Relaxed point defects in GeIrSe (P21)

Each is one defect in a periodic cell, named by the atoms that it adds and removes. Nearby atoms may have rearranged, and its site needn't be the most stable one. Unless it was free, the lattice is the bulk crystal's, which may come from another functional.

Ir in place of one Se atom (Ge24Ir25Se23, charge -3), relaxed in r2SCAN:
72
Lattice="1.075 0 11.4578 8.7131 -6.1298 -5.7213 8.7131 6.1298 -5.7213" pbc="T T T"
Ge 13.858 -0.007 -8.181
Se 10.962 -4.524 -6.073
Se 10.959 1.595 -6.082
Ir 13.31 0.879 -5.977
Ir 10.322 -2.204 -5.496
Ir 10.311 3.951 -5.472
Se 12.661 -1.466 -5.372
Ge 15.47 -0.001 -4.971
Ge 9.284 -0.036 -4.949
Se 6.82 -4.544 -3.576
Se 6.833 1.574 -3.562
Se 12.999 1.572 -3.566
Ge 9.779 3.053 -3.271
Ge 9.68 -2.963 -3.206
Ir 5.87 -2.207 -3.111
Ir 12.092 -2.217 -3.102
Ir 5.903 3.938 -3.097
Ir 12.065 3.952 -3.098
Ir 9.018 -5.256 -2.618
Ir 15.176 0.839 -2.588
Ir 9.047 0.887 -2.635
Ge 11.299 -0.045 -2.462
Ge 5.184 -0.038 -2.424
Ge 17.474 -0.023 -2.434
Ir 8.191 -1.558 -2.077
Se 14.257 -1.521 -2.135
Se 8.091 4.636 -2.14
Ge 5.614 -3.046 -0.751
Ge 11.753 -3.055 -0.747
Ge 5.589 3.086 -0.733
Ge 11.757 3.079 -0.733
Se 8.405 1.589 -0.356
Se 8.391 -4.55 -0.33
Ir 10.756 0.879 -0.264
Se 14.567 1.589 -0.331
Ir 4.59 0.879 -0.239
Ir 16.919 0.863 -0.236
Se 9.968 -1.486 0.125
Ir 13.921 -2.209 0.265
Se 3.942 -1.464 0.349
Ir 7.76 3.924 0.268
Ir 7.652 -2.264 0.356
Se 16.269 -1.473 0.364
Se 10.102 4.664 0.363
Ge 0.593 0.023 0.747
Ge 6.74 -0.022 0.75
Ge 12.893 -0.01 0.74
Se 10.44 1.55 2.149
Se 10.444 -4.545 2.179
Se 4.275 1.569 2.158
Ge 7.217 -3.111 2.513
Ge 13.387 -3.081 2.473
Ge 7.222 3.029 2.464
Ge 13.392 3.045 2.47
Ir 9.504 3.928 2.628
Ir 9.499 -2.235 2.684
Ir 6.474 0.86 3.119
Ir 12.636 0.866 3.109
Ge 8.756 -0.057 3.295
Ge 2.578 -0.01 3.285
Se 11.722 -1.5 3.545
Se 5.544 -1.514 3.601
Se 11.704 4.629 3.578
Ge 9.229 -3.058 5.023
Ge 9.22 3.068 4.998
Se 5.865 1.589 5.385
Ir 2.053 0.868 5.495
Ir 8.21 0.871 5.493
Ir 5.182 -2.204 5.977
Se 7.573 -1.469 6.136
Ge 4.209 -0.001 6.483
Ir 3.938 0.869 8.847

Ir in place of one Se atom (Ge24Ir25Se23, charge +2, atomic moments summing to 0.8 μB), loosely relaxed in r2SCAN:
72
Lattice="1.075 0 11.4578 8.7131 -6.1298 -5.7213 8.7131 6.1298 -5.7213" pbc="T T T"
Ge 13.846 -0.024 -8.184
Se 10.945 -4.535 -6.071
Se 10.977 1.59 -6.058
Ir 13.324 0.884 -5.956
Ir 10.316 -2.193 -5.442
Ir 10.337 3.925 -5.449
Se 12.662 -1.469 -5.342
Ge 9.31 0.009 -4.959
Ge 15.515 -0.063 -4.849
Se 6.809 -4.564 -3.554
Se 6.819 1.569 -3.553
Se 12.999 1.57 -3.551
Ge 9.759 -3.095 -3.231
Ge 9.763 3.044 -3.246
Ir 5.884 -2.181 -3.1
Ir 12.053 -2.204 -3.081
Ir 5.88 3.921 -3.089
Ir 12.059 3.937 -3.079
Ir 8.993 -5.266 -2.606
Ir 9.014 0.869 -2.594
Ir 15.165 0.855 -2.551
Ge 5.117 -0.01 -2.442
Ge 11.31 -0.014 -2.432
Ge 17.481 -0.024 -2.402
Se 8.082 -1.493 -2.141
Se 14.236 -1.513 -2.109
Se 8.066 4.617 -2.131
Ge 5.628 -3.078 -0.778
Ge 11.736 -3.061 -0.728
Ge 5.579 3.056 -0.722
Ge 11.756 3.081 -0.721
Ir 10.559 -5.22 -0.27
Ir 8.067 -4.574 -0.292
Se 8.406 1.581 -0.333
Se 14.568 1.6 -0.312
Ir 4.569 0.856 -0.225
Ir 10.75 0.884 -0.22
Ir 16.907 0.864 -0.204
Ir 7.839 -2.207 0.283
Ir 13.912 -2.208 0.283
Ir 7.767 3.892 0.282
Se 3.967 -1.487 0.382
Se 16.262 -1.479 0.381
Se 10.114 -1.42 0.411
Se 10.103 4.668 0.378
Ge 0.591 -0.017 0.725
Ge 6.747 0.032 0.762
Ge 12.925 0.007 0.776
Se 10.401 -4.568 2.137
Se 4.261 1.558 2.181
Se 10.451 1.574 2.182
Ge 7.249 -3.11 2.511
Ge 13.364 -3.094 2.487
Ge 7.221 3.026 2.495
Ge 13.378 3.051 2.475
Ir 9.515 3.934 2.647
Ir 9.509 -2.194 2.655
Ir 6.461 0.855 3.141
Ir 12.638 0.873 3.144
Ge 2.557 -0.022 3.28
Ge 8.765 -0.011 3.308
Se 5.539 -1.506 3.59
Se 11.699 -1.504 3.619
Se 11.701 4.625 3.605
Ge 9.218 -3.057 5.032
Ge 9.218 3.074 5.015
Se 5.845 1.589 5.398
Ir 8.198 0.878 5.508
Ir 5.217 -2.191 5.991
Se 7.558 -1.457 6.102
Ge 4.159 0.011 6.473
Ir 3.885 0.865 8.844

Se in place of one Ge atom (Ge23Ir24Se25, charge -2), relaxed in r2SCAN:
72
Lattice="1.075 0 11.4578 8.7131 -6.1298 -5.7213 8.7131 6.1298 -5.7213" pbc="T T T"
Ge 13.845 -0.029 -8.147
Se 10.925 -4.527 -6.124
Se 10.945 1.587 -6.078
Ir 13.281 0.871 -5.96
Ir 10.158 -2.235 -5.671
Ir 10.316 3.923 -5.471
Se 12.586 -1.491 -5.306
Ge 9.274 -0.02 -5.023
Ge 15.439 -0.009 -4.989
Se 6.82 -4.554 -3.575
Se 12.974 1.541 -3.556
Se 6.811 1.573 -3.565
Se 9.907 -3.023 -3.379
Ge 9.765 3.034 -3.27
Ir 5.847 -2.176 -3.105
Ir 5.877 3.929 -3.079
Ir 12.054 3.922 -3.103
Ir 12.153 -2.273 -2.895
Ir 9.067 -5.261 -2.67
Ir 9.001 0.842 -2.622
Ir 15.184 0.86 -2.613
Ge 11.317 -0.072 -2.4
Ge 5.124 -0.003 -2.439
Ge 17.468 -0.028 -2.443
Se 8.108 4.668 -2.163
Se 8.008 -1.468 -2.124
Se 14.335 -1.499 -2.107
Ge 5.57 -3.057 -0.742
Ge 5.551 3.128 -0.694
Ge 11.741 3.07 -0.73
Ge 11.802 -3.071 -0.63
Se 8.406 -4.526 -0.382
Se 8.401 1.611 -0.358
Se 14.557 1.593 -0.35
Ir 4.568 0.895 -0.236
Ir 10.739 0.871 -0.234
Ir 16.898 0.866 -0.249
Ir 7.721 -2.191 0.259
Ir 13.955 -2.206 0.301
Se 10.082 -1.468 0.34
Ir 7.738 3.922 0.281
Se 10.086 4.662 0.348
Se 3.936 -1.465 0.358
Se 16.298 -1.472 0.392
Ge 0.584 -0.004 0.694
Ge 6.741 0.022 0.742
Ge 12.922 -0.006 0.75
Se 10.423 -4.556 2.157
Se 4.29 1.561 2.192
Se 10.436 1.569 2.162
Ge 7.186 -3.087 2.442
Ge 13.383 -3.091 2.478
Ge 7.226 3.045 2.47
Ge 13.374 3.042 2.462
Ir 9.466 -2.199 2.593
Ir 9.521 3.927 2.636
Ir 6.474 0.865 3.118
Ir 12.632 0.866 3.109
Ge 2.612 -0.035 3.289
Ge 8.75 -0.025 3.283
Se 11.683 -1.498 3.512
Se 5.528 -1.505 3.579
Se 11.71 4.626 3.578
Ge 9.121 -3.06 4.937
Ge 9.215 3.073 4.998
Se 5.86 1.593 5.385
Ir 2.032 0.871 5.49
Ir 8.2 0.879 5.483
Ir 5.182 -2.209 5.98
Se 7.534 -1.466 6.084
Ge 4.199 -0.004 6.466
Ir 3.914 0.855 8.825

Se in place of one Ge atom (Ge23Ir24Se25, charge -1, atomic moments summing to 0.9 μB), relaxed in r2SCAN:
72
Lattice="1.075 0 11.4578 8.7131 -6.1298 -5.7213 8.7131 6.1298 -5.7213" pbc="T T T"
Ge 13.842 -0.026 -8.144
Se 10.921 -4.528 -6.122
Se 10.943 1.586 -6.08
Ir 13.277 0.869 -5.956
Ir 10.137 -2.236 -5.651
Ir 10.311 3.924 -5.473
Se 12.575 -1.49 -5.299
Ge 9.271 -0.009 -5.029
Ge 15.435 -0.009 -4.988
Se 6.817 -4.555 -3.578
Se 12.976 1.541 -3.555
Se 6.818 1.575 -3.567
Se 9.888 -3.028 -3.369
Ge 9.77 3.027 -3.275
Ir 5.871 -2.183 -3.108
Ir 5.887 3.939 -3.079
Ir 12.054 3.921 -3.104
Ir 12.139 -2.276 -2.883
Ir 9.055 -5.251 -2.663
Ir 9.009 0.842 -2.622
Ir 15.182 0.86 -2.612
Ge 11.326 -0.066 -2.398
Ge 5.128 -0.004 -2.44
Ge 17.468 -0.027 -2.446
Se 8.108 4.66 -2.161
Se 8.018 -1.463 -2.124
Se 14.323 -1.502 -2.108
Ge 5.571 -3.063 -0.741
Ge 5.545 3.128 -0.692
Ge 11.743 3.069 -0.734
Ge 11.804 -3.075 -0.621
Se 8.407 -4.531 -0.376
Se 8.403 1.609 -0.36
Se 14.557 1.594 -0.351
Ir 4.563 0.894 -0.235
Ir 10.737 0.871 -0.235
Ir 16.896 0.863 -0.249
Ir 7.74 -2.194 0.242
Ir 13.964 -2.201 0.306
Se 10.094 -1.468 0.345
Ir 7.752 3.933 0.266
Se 3.934 -1.464 0.355
Se 16.295 -1.471 0.386
Se 10.096 4.659 0.351
Ge 0.581 -0.002 0.693
Ge 6.741 0.021 0.738
Ge 12.925 -0.001 0.752
Se 10.426 -4.56 2.158
Se 4.286 1.559 2.192
Se 10.437 1.569 2.16
Ge 7.191 -3.09 2.44
Ge 13.386 -3.088 2.485
Ge 7.223 3.045 2.466
Ge 13.38 3.038 2.462
Ir 9.468 -2.197 2.587
Ir 9.519 3.929 2.625
Ir 6.47 0.866 3.116
Ir 12.63 0.867 3.111
Ge 2.61 -0.036 3.292
Ge 8.75 -0.022 3.277
Se 11.678 -1.499 3.527
Se 5.529 -1.506 3.577
Se 11.705 4.623 3.579
Ge 9.112 -3.063 4.929
Ge 9.21 3.073 4.991
Se 5.86 1.594 5.385
Ir 2.032 0.867 5.493
Ir 8.196 0.878 5.479
Ir 5.189 -2.204 5.982
Se 7.533 -1.468 6.072
Ge 4.203 0 6.468
Ir 3.916 0.858 8.83

Se in place of one Ir atom (Ge24Ir23Se25, charge +3), relaxed in r2SCAN:
72
Lattice="1.075 0 11.4578 8.7131 -6.1298 -5.7213 8.7131 6.1298 -5.7213" pbc="T T T"
Ge 13.84 -0.021 -8.184
Se 10.921 -4.619 -6.127
Se 10.995 1.651 -6.118
Ir 13.287 0.867 -5.956
Ir 10.312 3.919 -5.475
Se 12.889 -1.435 -5.304
Se 10.345 -1.833 -5.245
Ge 15.484 0.007 -4.939
Ge 9.288 0.363 -4.927
Se 6.826 -4.583 -3.568
Se 6.798 1.566 -3.56
Se 12.982 1.58 -3.56
Ge 9.749 3.093 -3.243
Ir 5.91 -2.228 -3.117
Ir 12.041 -2.174 -3.071
Ir 5.873 3.921 -3.108
Ir 12.05 3.926 -3.098
Ge 9.862 -3.12 -2.871
Ir 9.003 -5.288 -2.593
Ir 9.011 0.919 -2.576
Ir 15.162 0.856 -2.596
Ge 5.127 -0.061 -2.46
Ge 11.326 0.026 -2.408
Ge 17.462 -0.047 -2.444
Se 8.07 -1.484 -2.129
Se 14.255 -1.514 -2.109
Se 8.049 4.637 -2.136
Ge 5.586 2.986 -0.804
Ge 5.591 -3.065 -0.746
Ge 11.758 3.072 -0.723
Ge 11.775 -3.08 -0.639
Se 8.39 -4.546 -0.334
Ir 4.569 0.835 -0.255
Se 8.402 1.6 -0.318
Se 14.552 1.574 -0.336
Ir 16.898 0.836 -0.232
Ir 10.741 0.873 -0.225
Ir 7.76 -2.206 0.275
Ir 13.944 -2.211 0.262
Ir 7.745 3.936 0.262
Se 3.941 -1.487 0.361
Se 10.093 -1.457 0.374
Se 16.276 -1.48 0.379
Se 10.098 4.647 0.36
Ge 0.624 -0.006 0.727
Ge 12.918 -0.013 0.742
Ge 6.746 -0.001 0.75
Se 4.258 1.559 2.145
Se 10.445 -4.591 2.16
Se 10.436 1.573 2.159
Ge 7.123 -3.086 2.412
Ge 13.374 -3.122 2.468
Ge 7.212 3.034 2.476
Ge 13.386 3.027 2.453
Ir 9.5 -2.195 2.622
Ir 9.503 3.92 2.616
Ir 6.456 0.863 3.114
Ir 12.622 0.856 3.094
Ge 2.588 -0.038 3.278
Ge 8.752 0 3.251
Se 11.707 -1.484 3.487
Se 5.518 -1.503 3.586
Se 11.701 4.601 3.57
Ge 8.875 -3.168 4.727
Ge 9.199 3.092 4.986
Se 5.859 1.582 5.367
Ir 2.013 0.849 5.484
Ir 8.204 0.879 5.479
Ir 5.244 -2.211 5.976
Se 7.594 -1.469 6.1
Ge 4.218 -0.021 6.463
Ir 3.922 0.814 8.825

Se in place of one Ir atom (Ge24Ir23Se25, charge -1), relaxed in r2SCAN:
72
Lattice="1.075 0 11.4578 8.7131 -6.1298 -5.7213 8.7131 6.1298 -5.7213" pbc="T T T"
Ge 13.868 -0.039 -8.161
Se 10.965 -4.56 -6.122
Se 10.979 1.549 -6.095
Ir 13.317 0.835 -5.961
Ir 10.321 3.891 -5.471
Se 12.587 -1.533 -5.377
Se 9.547 -2.057 -5.26
Ge 15.452 -0.041 -4.988
Ge 9.175 0.307 -4.936
Se 6.844 -4.567 -3.583
Se 12.99 1.53 -3.564
Se 6.793 1.578 -3.548
Ge 9.761 3.065 -3.246
Ge 9.888 -3.084 -3.11
Ir 5.902 -2.206 -3.12
Ir 5.9 3.924 -3.093
Ir 12.055 3.917 -3.108
Ir 12.12 -2.264 -2.941
Ir 9.036 -5.267 -2.629
Ir 15.199 0.849 -2.619
Ir 9.017 0.89 -2.584
Ge 17.485 -0.035 -2.456
Ge 11.331 -0.078 -2.406
Ge 5.141 -0.044 -2.438
Se 8.084 -1.516 -2.127
Se 14.348 -1.503 -2.149
Se 8.088 4.631 -2.139
Ge 5.6 -3.087 -0.745
Ge 11.816 -3.079 -0.66
Ge 5.555 3.122 -0.68
Ge 11.746 3.057 -0.742
Se 8.414 -4.549 -0.356
Se 14.558 1.585 -0.361
Se 8.415 1.59 -0.323
Ir 4.588 0.851 -0.247
Ir 10.752 0.855 -0.238
Ir 16.908 0.857 -0.248
Ir 7.761 -2.2 0.259
Ir 13.999 -2.204 0.257
Se 3.946 -1.493 0.35
Ir 7.791 3.912 0.26
Se 10.121 4.649 0.348
Se 10.115 -1.478 0.367
Se 16.313 -1.466 0.381
Ge 0.649 0.013 0.695
Ge 6.754 0.002 0.737
Ge 12.943 -0.025 0.732
Se 10.452 -4.564 2.158
Se 4.278 1.568 2.165
Se 10.462 1.562 2.154
Ge 7.165 -3.1 2.403
Ge 13.38 -3.079 2.452
Ge 7.233 3.045 2.458
Ge 13.399 3.021 2.456
Ir 9.493 -2.192 2.595
Ir 9.539 3.923 2.617
Ir 12.654 0.84 3.079
Ir 6.474 0.867 3.104
Ge 2.605 -0.031 3.276
Ge 8.763 -0.004 3.258
Se 11.765 -1.525 3.487
Se 5.524 -1.506 3.566
Se 11.725 4.604 3.582
Ge 8.919 -3.069 4.81
Ge 9.211 3.102 4.981
Se 5.835 1.597 5.352
Ir 2.046 0.862 5.487
Ir 8.169 0.915 5.464
Ir 5.181 -2.206 5.98
Se 7.483 -1.441 6.062
Ge 4.206 -0.003 6.466
Ir 3.942 0.84 8.821

Se in place of one Ir atom (Ge24Ir23Se25, charge +4, atomic moments summing to 0.8 μB), relaxed in r2SCAN:
72
Lattice="1.075 0 11.4578 8.7131 -6.1298 -5.7213 8.7131 6.1298 -5.7213" pbc="T T T"
Ge 13.837 -0.017 -8.185
Se 10.99 1.65 -6.12
Ir 13.283 0.873 -5.953
Ir 10.317 3.926 -5.479
Se 10.376 -1.891 -5.254
Se 12.91 -1.43 -5.302
Ge 15.488 0.006 -4.933
Ge 9.281 0.348 -4.94
Se 6.822 -4.58 -3.561
Se 6.798 1.565 -3.561
Se 12.98 1.581 -3.559
Ge 9.754 3.085 -3.245
Ir 5.908 -2.223 -3.116
Ir 12.048 -2.178 -3.077
Ir 5.873 3.924 -3.11
Ir 12.052 3.931 -3.1
Ge 9.862 -3.121 -2.856
Ir 8.999 -5.289 -2.581
Ir 9.014 0.901 -2.586
Ir 15.158 0.857 -2.594
Ge 5.121 -0.053 -2.465
Ge 11.333 0.02 -2.41
Ge 17.456 -0.046 -2.442
Se 8.068 -1.484 -2.126
Se 14.254 -1.513 -2.111
Se 8.052 4.634 -2.138
Ge 5.608 2.998 -0.801
Ge 5.594 -3.062 -0.745
Ge 11.759 3.068 -0.724
Ge 11.778 -3.077 -0.631
Se 2.218 1.465 -0.404
Se 8.39 -4.547 -0.329
Ir 4.562 0.854 -0.255
Se 8.403 1.6 -0.333
Se 14.549 1.574 -0.336
Ir 16.894 0.837 -0.226
Ir 10.739 0.872 -0.227
Ir 7.762 -2.207 0.274
Ir 13.949 -2.207 0.256
Ir 7.753 3.935 0.26
Se 3.951 -1.481 0.363
Se 10.094 -1.456 0.376
Se 16.278 -1.481 0.38
Se 10.102 4.648 0.361
Ge 0.589 -0.014 0.75
Ge 12.92 -0.011 0.742
Ge 6.75 -0.001 0.756
Se 10.427 -4.581 2.163
Se 4.26 1.559 2.152
Se 10.435 1.576 2.157
Ge 7.121 -3.087 2.411
Ge 13.369 -3.102 2.463
Ge 7.212 3.035 2.476
Ge 13.385 3.029 2.451
Ir 9.498 -2.191 2.622
Ir 9.503 3.924 2.617
Ir 6.454 0.864 3.115
Ir 12.616 0.859 3.095
Ge 8.752 0.003 3.249
Ge 2.587 -0.037 3.282
Se 11.703 -1.477 3.485
Se 5.517 -1.503 3.585
Se 11.702 4.607 3.563
Ge 8.86 -3.163 4.727
Ge 9.197 3.087 4.984
Se 5.866 1.587 5.37
Ir 2.016 0.854 5.494
Ir 8.203 0.874 5.478
Ir 5.244 -2.213 5.975
Se 7.592 -1.468 6.1
Ge 4.221 -0.032 6.445
Ir 3.901 0.837 8.814

Se in place of one Ir atom (Ge24Ir23Se25, charge +2, atomic moments summing to 0.8 μB), loosely relaxed in r2SCAN:
72
Lattice="1.075 0 11.4578 8.7131 -6.1298 -5.7213 8.7131 6.1298 -5.7213" pbc="T T T"
Ge 13.867 -0.027 -8.174
Se 10.954 -4.592 -6.103
Se 10.956 1.568 -6.083
Ir 13.278 0.824 -5.955
Ir 10.316 3.901 -5.469
Se 12.784 -1.499 -5.301
Se 9.588 -2.062 -5.24
Ge 15.493 0.009 -4.963
Ge 9.173 0.299 -4.925
Se 6.841 -4.566 -3.574
Se 6.796 1.571 -3.552
Se 12.983 1.554 -3.559
Ge 9.752 3.072 -3.238
Ge 9.879 -3.082 -3.054
Ir 5.91 -2.222 -3.107
Ir 5.897 3.925 -3.098
Ir 12.05 3.921 -3.105
Ir 12.14 -2.215 -3.033
Ir 9.025 -5.266 -2.613
Ir 9.01 0.891 -2.576
Ir 15.186 0.865 -2.606
Ge 5.138 -0.056 -2.441
Ge 11.334 -0.038 -2.412
Ge 17.483 -0.027 -2.443
Se 8.082 -1.504 -2.111
Se 14.33 -1.478 -2.12
Se 8.079 4.641 -2.132
Ge 5.565 3.042 -0.764
Ge 5.609 -3.073 -0.727
Ge 11.816 -3.064 -0.672
Ge 11.748 3.068 -0.735
Se 8.416 -4.529 -0.355
Se 8.413 1.6 -0.324
Se 14.562 1.598 -0.35
Ir 4.58 0.83 -0.243
Ir 10.75 0.867 -0.231
Ir 16.901 0.858 -0.237
Ir 7.778 -2.193 0.279
Ir 13.982 -2.193 0.263
Ir 7.78 3.94 0.266
Se 3.943 -1.498 0.356
Se 10.115 -1.461 0.37
Se 16.303 -1.457 0.387
Se 10.114 4.664 0.363
Ge 0.636 0.011 0.708
Ge 6.757 0.005 0.75
Ge 12.948 0 0.73
Se 10.458 -4.571 2.166
Se 4.28 1.559 2.156
Se 10.459 1.573 2.164
Ge 7.178 -3.084 2.428
Ge 13.405 -3.122 2.449
Ge 7.247 3.04 2.482
Ge 13.387 3.03 2.462
Ir 9.543 -2.178 2.627
Ir 9.529 3.931 2.62
Ir 12.647 0.845 3.11
Ir 6.473 0.872 3.114
Ge 2.597 -0.03 3.275
Ge 8.763 0.006 3.262
Se 11.804 -1.493 3.41
Se 5.517 -1.5 3.579
Se 11.715 4.607 3.589
Ge 8.941 -3.071 4.841
Ge 9.2 3.095 4.996
Se 5.836 1.602 5.358
Ir 2.03 0.872 5.487
Ir 8.161 0.907 5.475
Ir 5.196 -2.203 5.983
Se 7.486 -1.438 6.078
Ge 4.207 -0.004 6.466
Ir 3.931 0.83 8.836

Se in place of one Ge atom (Ge63Ir64Se65, charge +2), relaxed in r2SCAN:
192
Lattice="8.7131 12.2596 -5.7213 -8.7131 12.2596 5.7213 15.9551 0 5.7415" pbc="T T T"
Se 9.33 12.318 -5.004
Se 6.776 13.842 -3.553
Ir 5.875 10.054 -3.105
Ir 5.874 16.198 -3.104
Ir 8.997 13.126 -2.633
Ir 15.172 13.124 -2.603
Ge 5.121 6.102 -2.444
Ge 5.115 12.223 -2.439
Ge 11.354 12.228 -2.384
Ge 17.468 12.233 -2.434
Ge 5.12 18.375 -2.444
Se 8.064 10.744 -2.143
Se 14.249 10.754 -2.136
Se 8.062 16.904 -2.147
Ge 5.577 9.201 -0.727
Ge 11.751 9.2 -0.716
Ge 5.57 15.344 -0.729
Ge 11.756 15.345 -0.717
Se 2.227 7.733 -0.35
Se 2.225 13.869 -0.351
Se 8.417 13.859 -0.387
Se 8.394 7.728 -0.34
Se 14.565 7.731 -0.342
Se 14.574 13.861 -0.337
Se 2.214 20.03 -0.347
Ir 4.564 6.999 -0.244
Ir 10.734 7 -0.241
Ir 4.566 13.136 -0.249
Ir 10.747 13.134 -0.248
Ir 16.915 13.134 -0.236
Ir 4.557 19.281 -0.245
Ir 7.764 16.192 0.241
Ir 1.582 22.341 0.25
Ir 1.584 3.92 0.259
Ir 7.759 3.934 0.261
Ir 1.592 10.068 0.253
Ir 7.76 10.065 0.255
Ir 13.929 10.065 0.265
Ir 20.095 10.063 0.269
Ir 1.59 16.208 0.253
Ir 13.931 16.195 0.265
Se 3.93 4.672 0.363
Se 10.097 4.666 0.36
Se 3.929 10.798 0.354
Se 10.101 10.795 0.36
Se 16.271 10.796 0.366
Se 22.424 10.783 0.375
Se 3.926 16.94 0.357
Se 10.103 16.927 0.358
Ge 6.748 6.139 0.745
Ge 12.916 6.14 0.745
Ge 0.581 6.152 0.733
Ge 0.582 12.273 0.737
Ge 6.741 12.262 0.729
Ge 0.567 18.402 0.747
Ge 6.744 18.397 0.743
Ge 12.919 18.4 0.748
Ge 12.929 12.268 0.76
Ge 19.087 12.262 0.761
Se -1.908 7.7 2.148
Se 4.265 1.567 2.168
Se 4.26 7.698 2.156
Se 10.425 7.694 2.161
Se 16.591 7.697 2.162
Se -1.912 13.824 2.153
Se 4.256 13.828 2.153
Se 10.43 13.826 2.161
Se 16.594 13.827 2.167
Se -1.918 19.949 2.155
Se 4.255 19.953 2.162
Se 10.423 19.952 2.158
Ge 7.205 15.302 2.447
Ge 7.208 3.041 2.461
Ge 1.028 3.089 2.491
Ge 1.036 9.174 2.452
Ge 7.204 9.168 2.458
Ge 13.371 9.17 2.465
Ge 19.53 9.166 2.469
Ge 1.036 15.299 2.451
Ge 13.372 15.3 2.466
Ge 19.531 15.306 2.47
Ge 1.051 21.417 2.477
Ge 7.209 21.422 2.455
Ir 3.332 3.932 2.624
Ir 9.504 3.931 2.626
Ir -2.834 10.062 2.614
Ir 3.333 10.061 2.618
Ir 9.501 10.06 2.621
Ir 15.668 10.061 2.629
Ir -2.84 16.184 2.618
Ir 3.331 16.191 2.618
Ir 9.501 16.189 2.616
Ir 15.667 16.191 2.631
Ir 3.335 22.319 2.62
Ir 9.501 22.318 2.624
Ir 0.288 6.995 3.11
Ir 6.452 6.993 3.118
Ir 12.617 6.994 3.122
Ir 18.78 6.992 3.13
Ir 0.283 13.123 3.112
Ir 6.456 13.127 3.105
Ir 12.618 13.125 3.123
Ir 18.786 13.126 3.128
Ir 6.45 19.25 3.114
Ir 0.28 19.25 3.115
Ir 12.615 19.252 3.122
Ir 18.778 19.266 3.13
Ge 2.589 6.115 3.28
Ge 8.748 6.106 3.283
Ge 14.914 6.116 3.28
Ge -3.589 12.235 3.274
Ge 2.58 12.236 3.277
Ge 8.75 12.235 3.278
Ge 14.917 12.236 3.294
Ge 2.576 18.359 3.286
Ge 8.749 18.363 3.284
Ge 14.908 18.361 3.29
Se 5.528 4.632 3.584
Se 11.693 4.631 3.586
Se 17.855 4.633 3.588
Se -0.639 10.76 3.574
Se 5.527 10.759 3.576
Se 11.692 10.758 3.584
Se 17.859 10.761 3.592
Se -0.644 16.888 3.577
Se 5.525 16.887 3.576
Se 11.691 16.889 3.584
Se 17.856 16.896 3.592
Se 11.691 23.015 3.585
Ge 9.206 3.079 5
Ge 15.338 3.118 4.994
Ge -3.124 9.206 4.981
Ge 3.032 9.206 4.99
Ge 9.202 9.203 4.994
Ge 15.369 9.21 5.003
Ge -3.129 15.34 4.993
Ge 3.031 15.335 4.99
Ge 9.2 15.337 4.991
Ge 15.368 15.336 5.004
Ge 9.199 21.463 4.997
Ge 15.347 21.451 4.978
Se -6.421 13.938 5.326
Se 12.047 1.604 5.386
Se -0.316 7.728 5.373
Se 5.851 7.732 5.379
Se 12.017 7.731 5.385
Se -0.32 13.862 5.373
Se 5.851 13.862 5.369
Se 12.019 13.864 5.386
Se 12.01 19.986 5.384
Ir 14.369 0.873 5.503
Ir 2.024 7.001 5.478
Ir 8.191 7 5.484
Ir 14.357 7.005 5.485
Ir -4.164 13.125 5.488
Ir 2.02 13.131 5.481
Ir 8.19 13.133 5.478
Ir 14.356 13.132 5.492
Ir 8.189 19.26 5.482
Ir 14.352 19.259 5.492
Ir 11.392 3.936 5.991
Ir -0.954 10.061 5.976
Ir 5.212 10.066 5.982
Ir 11.381 10.066 5.989
Ir 5.211 16.195 5.981
Ir 11.377 16.196 5.987
Se 7.556 4.666 6.088
Se 13.72 4.681 6.097
Se -4.763 10.79 6.083
Se 1.383 10.795 6.08
Se 7.55 10.795 6.075
Se 13.72 10.797 6.09
Se 7.55 16.926 6.08
Se 13.715 16.926 6.095
Ge 10.365 6.138 6.472
Ge -1.95 12.267 6.471
Ge 4.199 12.269 6.451
Ge 10.37 12.271 6.456
Ge 10.366 18.399 6.475
Se 7.872 7.694 7.883
Se 1.716 13.825 7.878
Se 7.869 13.826 7.877
Ge 4.647 9.164 8.172
Ge 10.832 9.166 8.179
Ge 4.649 15.31 8.176
Ge 10.819 15.303 8.177
Ir 6.95 10.06 8.346
Ir 6.949 16.196 8.347
Ir 3.913 13.128 8.85
Ir 10.053 13.12 8.854
Ge 6.171 12.235 8.953
Se 9.149 10.755 9.285
